Relaxed surfaces of AgF (Fm-3m)

Miller indices refer to the conventional cell with roughly a = 4.9 Å. A slab's termination, or an adsorbate's site, needn't be the most stable one. Unless it was free, the lattice is the bulk crystal's, which may come from another functional.

A (331) slab (14 Ag and 14 F atoms), relaxed in r2SCAN with the first 12 atoms held:
28
Lattice="3.4797 0 0 1.7399 7.5839 0 0 0 29.6412" pbc="T T F"
Ag 1.74 3.592 11.716
F 1.74 1.197 12.28
Ag 3.48 6.386 12.845
F 3.48 3.992 13.409
Ag 3.48 1.597 13.974
F 1.74 6.786 14.538
Ag 1.74 4.391 15.103
F 1.74 1.996 15.667
Ag 3.48 7.185 16.232
F 3.48 4.79 16.796
Ag 3.48 2.395 17.361
F 0 0 17.925
F 1.74 1.159 6.979
Ag 3.48 0.045 7.856
Ag 1.74 2.91 8.344
F 1.74 5.163 8.341
Ag 3.48 6.223 9.505
F 3.48 2.982 10.12
Ag 3.48 0.722 10.575
F 1.74 5.939 11.208
Ag 1.74 5.172 18.477
F 1.74 2.86 19.082
Ag 1.74 0.593 19.587
F 3.48 5.869 19.916
Ag 3.48 3.54 20.899
F 3.48 1.24 21.227
Ag 1.74 6.725 21.632
F 1.74 4.652 21.976

A (100) slab (6 Ag and 6 F atoms), relaxed in r2SCAN:
12
Lattice="3.4797 0 0 0 3.4797 0 0 0 26.7027" pbc="T T F"
F 0 0 7.14
Ag 1.74 1.74 7.284
Ag 0 0 9.602
F 1.74 1.74 9.744
F 0 0 12.053
Ag 1.74 1.74 12.192
Ag 0 0 14.511
F 1.74 1.74 14.649
F 0 0 16.959
Ag 1.74 1.74 17.1
Ag 0 0 19.419
F 1.74 1.74 19.563

A (111) slab (10 Ag and 10 F atoms), relaxed in r2SCAN:
20
Lattice="3.4797 0 0 0 6.0271 0 0 0 28.606" pbc="T T F"
F 0 1.733 7.609
Ag 1.74 2.892 8.559
Ag 0 5.893 8.632
F 0 4.051 9.795
F 1.74 0.888 10.245
Ag 0 2.01 11.424
Ag 1.74 4.942 11.478
F 1.74 3.014 12.795
F 0 5.982 12.965
Ag 1.74 1.005 14.303
Ag 0 4.018 14.303
F 0 2.054 15.641
F 1.74 5.022 15.811
Ag 1.74 3.094 17.127
Ag 0 -0.001 17.182
F 1.74 1.121 18.361
F 0 3.985 18.811
Ag 0 2.143 19.974
Ag 1.74 5.144 20.047
F 0 0.276 20.997
